Relaxed structures from a DFT study of BuSH adsorbed on amorphous SiO2 with 4.1 OH per nm²

They can include metastable forms and reference structures, such as a clean host or a free molecule. Learned potentials proposed many of the starting structures, and made any amorphous part.

A slab (C4H22O60SSi29), relaxed in r2SCAN+rVV10 with the first 34 atoms held:
116
Lattice="12.0481 0 0 -0.1842 12.0409 0 0 0 32" pbc="T T F"
H 6.495 8.504 5
H 1.397 2.37 5.221
H 5.891 4.253 5.189
H 11.44 11.547 5.236
O 0.269 11.591 5.618
O 0.771 2.226 5.933
O 8.161 3.645 6.092
H 10.633 4.226 6.212
Si 6.606 3.958 6.436
Si 6.571 8.685 6.449
Si 0.771 0.764 6.654
O 7.192 10.182 6.744
H 2.94 4.14 6.884
Si 9.444 3.98 7.027
O 5.941 2.668 7.147
O 7.549 7.546 7.092
O 5.076 8.57 7.086
O 2.237 0.405 7.21
O 6.488 5.182 7.481
O 9.145 0.083 7.704
O 11.695 0.874 7.784
O 9.067 5.368 7.81
O 3.884 10.753 7.875
O 9.703 2.679 7.951
Si 7.654 6.183 7.968
Si 7.948 10.878 8
Si 3.326 0.06 8.346
Si 10.2 1.178 8.301
Si 4.285 9.267 8.312
O 8.806 9.659 8.647
O 2.967 8.441 8.835
O 6.863 11.426 9.101
O 5.329 9.28 9.562
O 2.308 11.819 9.685
Si 3.019 4.294 8.332
O 3.007 5.89 8.469
O 4.471 1.165 8.661
Si 5.37 2.513 8.671
O 4.39 3.748 8.99
O 1.814 3.587 9.159
O 7.317 6.413 9.536
Si 2.846 7.023 9.578
O 6.536 2.615 9.81
O 10.36 1.09 9.902
Si 9.204 9.464 10.209
O 1.404 6.787 10.29
O 10.699 9.972 10.474
O 11.733 3.271 10.556
O 4.13 7.034 10.582
Si 1.298 3.31 10.671
O 9.005 7.95 10.701
Si 7.117 11.486 10.704
O 9.056 3.172 10.777
Si 10.462 2.349 10.925
Si 4.964 8.403 10.912
O 7.983 0.854 11.036
Si 7.623 2.426 11.005
Si 7.658 7.081 10.962
Si 2.012 0.278 11.143
O 8.185 10.351 11.097
O 1.948 1.915 11.23
O 0.339 11.774 11.371
O 6.411 7.999 11.484
O 1.688 4.572 11.65
O 5.876 11.334 11.731
Si 1.174 6.124 11.759
Si 11.43 10.556 11.79
O 3.979 9.265 11.854
O 7.943 6.059 12.173
O 2.774 11.633 12.271
O 10.743 1.808 12.414
O 11.72 6.138 12.383
O 0.243 9.308 12.352
O 7.151 2.753 12.517
O 1.972 7.175 12.724
O 10.334 11.195 12.819
H 3.727 3.388 12.899
H 5.737 4.862 12.91
Si 3.383 10.286 12.96
H 4.289 5.838 13.173
Si 1.182 8.462 13.373
Si 5.97 11.293 13.382
Si 10.326 0.649 13.469
H 8.039 10.431 13.512
C 4.914 5.05 13.6
Si 8.24 6.509 13.724
O 9.704 7.237 13.718
O 8.789 0.967 13.843
C 4.108 3.784 13.846
Si 7.419 1.866 13.879
Si 11.187 6.635 13.862
O 2.296 9.506 13.884
O 7.152 10.278 13.859
O 4.585 10.697 13.94
O 6.261 0.74 13.963
H 1.622 2.483 14.071
H 7.063 8.411 14.124
H 4.747 3.008 14.277
O 7.12 7.468 14.346
H 2.321 4.857 14.403
O 0.163 7.776 14.434
H 5.333 5.435 14.533
O 8.344 5.172 14.648
O 11.309 0.615 14.742
C 2.944 4.043 14.793
O 11.036 5.394 14.89
C 2.09 2.809 15.004
H 7.565 3.743 15.036
H 9.255 5.023 14.962
O 7.332 2.8 15.169
H 11.76 4.852 15.265
H 11.351 1.31 15.408
H 2.67 1.97 15.39
H 3.332 4.391 15.757
S 0.682 3.102 16.123
H 1.371 3.449 17.222

A slab (C4H22O60SSi29), relaxed in r2SCAN+rVV10 with the first 34 atoms held:
116
Lattice="12.0481 0 0 -0.1842 12.0409 0 0 0 32" pbc="T T F"
H 6.495 8.504 5
H 1.397 2.37 5.221
H 5.891 4.253 5.189
H 11.44 11.547 5.236
O 0.269 11.591 5.618
O 0.771 2.226 5.933
O 8.161 3.645 6.092
H 10.633 4.226 6.212
Si 6.606 3.958 6.436
Si 6.571 8.685 6.449
Si 0.771 0.764 6.654
O 7.192 10.182 6.744
H 2.94 4.14 6.884
Si 9.444 3.98 7.027
O 5.941 2.668 7.147
O 7.549 7.546 7.092
O 5.076 8.57 7.086
O 2.237 0.405 7.21
O 6.488 5.182 7.481
O 9.145 0.083 7.704
O 11.695 0.874 7.784
O 9.067 5.368 7.81
O 3.884 10.753 7.875
O 9.703 2.679 7.951
Si 7.654 6.183 7.968
Si 7.948 10.878 8
Si 3.326 0.06 8.346
Si 10.2 1.178 8.301
Si 4.285 9.267 8.312
O 8.806 9.659 8.647
O 2.967 8.441 8.835
O 6.863 11.426 9.101
O 5.329 9.28 9.562
O 2.308 11.819 9.685
Si 3.012 4.291 8.331
O 2.991 5.886 8.472
O 4.47 1.166 8.662
Si 5.367 2.517 8.671
O 4.386 3.75 8.988
O 1.809 3.57 9.147
O 7.321 6.416 9.536
Si 2.843 7.023 9.578
O 6.527 2.625 9.817
O 10.354 1.089 9.901
Si 9.2 9.469 10.212
O 1.402 6.801 10.293
O 11.728 3.27 10.546
O 10.691 9.984 10.489
O 4.134 7.031 10.573
Si 1.294 3.305 10.662
O 9.004 7.956 10.707
Si 7.112 11.489 10.704
O 9.048 3.177 10.778
Si 10.455 2.355 10.915
Si 4.965 8.399 10.91
O 7.977 0.859 11.023
Si 7.615 2.43 11.009
Si 7.66 7.079 10.964
Si 2.013 0.28 11.142
O 8.184 10.359 11.103
O 1.947 1.914 11.227
O 0.34 11.774 11.372
O 6.411 7.994 11.488
O 1.683 4.573 11.626
O 5.873 11.336 11.735
Si 1.174 6.121 11.756
Si 11.442 10.552 11.8
O 3.978 9.258 11.854
O 7.955 6.05 12.167
H 4.261 4.335 12.315
O 0.25 9.297 12.347
O 2.771 11.625 12.269
O 10.736 1.811 12.404
O 11.722 6.142 12.378
O 7.154 2.738 12.53
O 1.978 7.165 12.726
O 10.38 11.189 12.873
H 5.794 4.914 12.95
Si 3.377 10.278 12.958
C 4.722 4.885 13.139
H 4.344 5.909 13.108
Si 1.184 8.447 13.371
Si 5.959 11.284 13.387
Si 10.316 0.666 13.455
H 8.009 10.393 13.48
Si 8.255 6.471 13.726
O 9.712 7.212 13.733
O 8.759 0.888 13.796
Si 7.421 1.835 13.88
Si 11.199 6.61 13.871
O 2.29 9.501 13.884
O 7.133 10.258 13.86
O 4.575 10.688 13.942
O 6.242 0.731 13.975
H 2.422 3.571 13.991
H 7.026 8.336 14.127
O 7.115 7.4 14.362
O 0.165 7.769 14.437
H 4.818 3.219 14.511
C 4.412 4.235 14.479
O 8.377 5.122 14.627
O 11.271 0.898 14.748
H 2.482 5.178 14.703
C 2.915 4.172 14.763
H 9.292 4.976 14.938
O 11.072 5.357 14.88
H 7.624 3.69 15.061
O 7.406 2.744 15.188
H 4.914 4.787 15.282
H 11.805 4.878 15.335
H 11.153 0.332 15.513
H 0.54 2.511 15.588
C 2.626 3.578 16.128
H 3.077 2.59 16.236
S 0.852 3.431 16.521
H 3.03 4.208 16.923

A slab (C4H22O60SSi29), relaxed in r2SCAN+rVV10 with the first 34 atoms held:
116
Lattice="12.0481 0 0 -0.1842 12.0409 0 0 0 32" pbc="T T F"
H 6.495 8.504 5
H 1.397 2.37 5.221
H 5.891 4.253 5.189
H 11.44 11.547 5.236
O 0.269 11.591 5.618
O 0.771 2.226 5.933
O 8.161 3.645 6.092
H 10.633 4.226 6.212
Si 6.606 3.958 6.436
Si 6.571 8.685 6.449
Si 0.771 0.764 6.654
O 7.192 10.182 6.744
H 2.94 4.14 6.884
Si 9.444 3.98 7.027
O 5.941 2.668 7.147
O 7.549 7.546 7.092
O 5.076 8.57 7.086
O 2.237 0.405 7.21
O 6.488 5.182 7.481
O 9.145 0.083 7.704
O 11.695 0.874 7.784
O 9.067 5.368 7.81
O 3.884 10.753 7.875
O 9.703 2.679 7.951
Si 7.654 6.183 7.968
Si 7.948 10.878 8
Si 3.326 0.06 8.346
Si 10.2 1.178 8.301
Si 4.285 9.267 8.312
O 8.806 9.659 8.647
O 2.967 8.441 8.835
O 6.863 11.426 9.101
O 5.329 9.28 9.562
O 2.308 11.819 9.685
Si 3.011 4.293 8.327
O 3.022 5.889 8.451
O 4.474 1.161 8.659
Si 5.364 2.514 8.666
O 4.375 3.739 8.992
O 1.791 3.596 9.139
O 7.324 6.419 9.537
Si 2.854 7.017 9.562
O 6.533 2.627 9.798
O 10.347 1.093 9.903
Si 9.196 9.477 10.217
O 1.402 6.786 10.252
O 10.679 10.006 10.506
O 11.729 3.265 10.566
O 4.134 7.024 10.573
Si 1.298 3.305 10.657
O 9 7.964 10.717
Si 7.101 11.491 10.705
O 9.042 3.176 10.788
Si 10.45 2.353 10.927
Si 4.96 8.398 10.909
O 7.954 0.864 11.041
Si 7.603 2.438 11.004
Si 7.658 7.082 10.967
Si 2.015 0.282 11.144
O 8.175 10.363 11.105
O 1.967 1.917 11.195
O 0.337 11.788 11.381
O 6.405 7.991 11.492
O 1.704 4.578 11.618
Si 1.175 6.124 11.718
O 5.858 11.32 11.725
O 3.966 9.25 11.849
Si 11.423 10.582 11.82
O 7.946 6.049 12.17
O 11.714 6.139 12.317
O 2.77 11.617 12.266
O 10.712 1.815 12.419
O 0.215 9.316 12.374
O 7.097 2.772 12.505
O 1.965 7.175 12.688
O 10.364 11.235 12.885
Si 3.365 10.268 12.956
Si 1.165 8.444 13.362
Si 5.939 11.282 13.377
Si 10.264 0.694 13.491
H 3.253 4.209 13.539
H 8.008 10.426 13.495
Si 8.262 6.451 13.728
O 8.706 0.966 13.811
Si 11.213 6.562 13.829
O 9.727 7.167 13.755
O 6.187 0.742 13.939
Si 7.338 1.871 13.86
O 2.278 9.486 13.879
O 7.13 10.283 13.867
O 4.569 10.664 13.941
H 7.053 8.33 14.129
H 4.391 6.315 14.267
O 7.141 7.396 14.374
O 0.166 7.72 14.416
S 1.456 3.032 14.465
C 3.032 3.951 14.576
O 8.375 5.096 14.627
H 11.877 4.589 14.735
O 11.15 5.252 14.784
O 11.135 0.836 14.851
H 3.804 3.254 14.908
H 9.295 4.909 14.887
H 7.534 3.715 15.052
O 7.25 2.785 15.166
H 2.123 5.81 15.158
C 4.257 6.027 15.316
C 2.984 5.196 15.443
H 10.664 1.122 15.635
H 5.127 5.413 15.576
H 1.419 2.585 15.731
H 3.378 7.914 15.928
H 5.136 7.855 16.076
C 4.223 7.272 16.19
H 2.825 4.911 16.489
H 4.12 7.006 17.245

A slab (C4H22O60SSi29), relaxed in r2SCAN+rVV10 with the first 34 atoms held:
116
Lattice="12.0481 0 0 -0.1842 12.0409 0 0 0 32" pbc="T T F"
H 6.495 8.504 5
H 1.397 2.37 5.221
H 5.891 4.253 5.189
H 11.44 11.547 5.236
O 0.269 11.591 5.618
O 0.771 2.226 5.933
O 8.161 3.645 6.092
H 10.633 4.226 6.212
Si 6.606 3.958 6.436
Si 6.571 8.685 6.449
Si 0.771 0.764 6.654
O 7.192 10.182 6.744
H 2.94 4.14 6.884
Si 9.444 3.98 7.027
O 5.941 2.668 7.147
O 7.549 7.546 7.092
O 5.076 8.57 7.086
O 2.237 0.405 7.21
O 6.488 5.182 7.481
O 9.145 0.083 7.704
O 11.695 0.874 7.784
O 9.067 5.368 7.81
O 3.884 10.753 7.875
O 9.703 2.679 7.951
Si 7.654 6.183 7.968
Si 7.948 10.878 8
Si 3.326 0.06 8.346
Si 10.2 1.178 8.301
Si 4.285 9.267 8.312
O 8.806 9.659 8.647
O 2.967 8.441 8.835
O 6.863 11.426 9.101
O 5.329 9.28 9.562
O 2.308 11.819 9.685
Si 3.017 4.292 8.329
O 3.002 5.887 8.462
O 4.47 1.166 8.66
Si 5.367 2.514 8.67
O 4.389 3.75 8.988
O 1.812 3.576 9.149
O 7.32 6.415 9.536
Si 2.846 7.02 9.57
O 6.526 2.616 9.816
O 10.351 1.09 9.901
Si 9.196 9.468 10.214
O 1.4 6.793 10.275
O 11.727 3.272 10.535
O 10.681 9.992 10.503
O 4.133 7.03 10.569
Si 1.294 3.306 10.661
O 9.001 7.955 10.71
Si 7.108 11.487 10.705
O 9.043 3.178 10.767
Si 10.452 2.361 10.908
Si 4.963 8.398 10.909
O 7.974 0.854 11.037
Si 7.615 2.427 11.01
Si 7.658 7.075 10.967
Si 2.009 0.278 11.142
O 8.174 10.352 11.104
O 1.944 1.914 11.225
O 0.334 11.778 11.376
O 6.407 7.987 11.492
O 1.679 4.574 11.628
Si 1.168 6.124 11.74
O 5.865 11.327 11.727
Si 11.423 10.57 11.816
O 3.972 9.254 11.85
H 4.786 4.192 12.024
O 7.954 6.045 12.168
O 2.766 11.622 12.27
O 10.725 1.828 12.398
O 11.713 6.146 12.354
O 0.224 9.313 12.374
O 7.151 2.746 12.525
O 1.966 7.172 12.709
H 4.127 5.636 12.794
O 10.358 11.222 12.877
C 4.656 4.7 12.981
Si 3.372 10.274 12.956
H 5.649 4.953 13.358
Si 1.173 8.449 13.371
Si 5.957 11.274 13.379
Si 10.312 0.701 13.471
H 2.977 3.478 13.528
H 8.009 10.382 13.463
Si 8.262 6.442 13.73
O 8.764 0.948 13.844
O 9.717 7.183 13.756
Si 7.393 1.851 13.885
Si 11.207 6.588 13.86
O 2.286 9.494 13.882
O 7.135 10.253 13.852
O 4.574 10.678 13.939
O 6.239 0.722 13.958
C 3.9 3.844 13.986
H 7.023 8.295 14.141
H 4.491 2.961 14.256
O 7.122 7.362 14.381
O 0.166 7.748 14.435
O 8.39 5.082 14.615
O 11.299 0.946 14.73
H 1.499 2.448 14.884
H 9.307 4.918 14.908
O 11.115 5.312 14.85
H 2.947 5.497 14.991
H 7.566 3.698 15.071
H 11.883 4.749 15.095
O 7.277 2.769 15.184
C 3.569 4.631 15.247
H 11.149 0.496 15.562
H 4.499 5.031 15.67
S 1.206 3.216 15.944
C 2.889 3.814 16.331
H 3.49 2.944 16.601
H 2.744 4.406 17.237
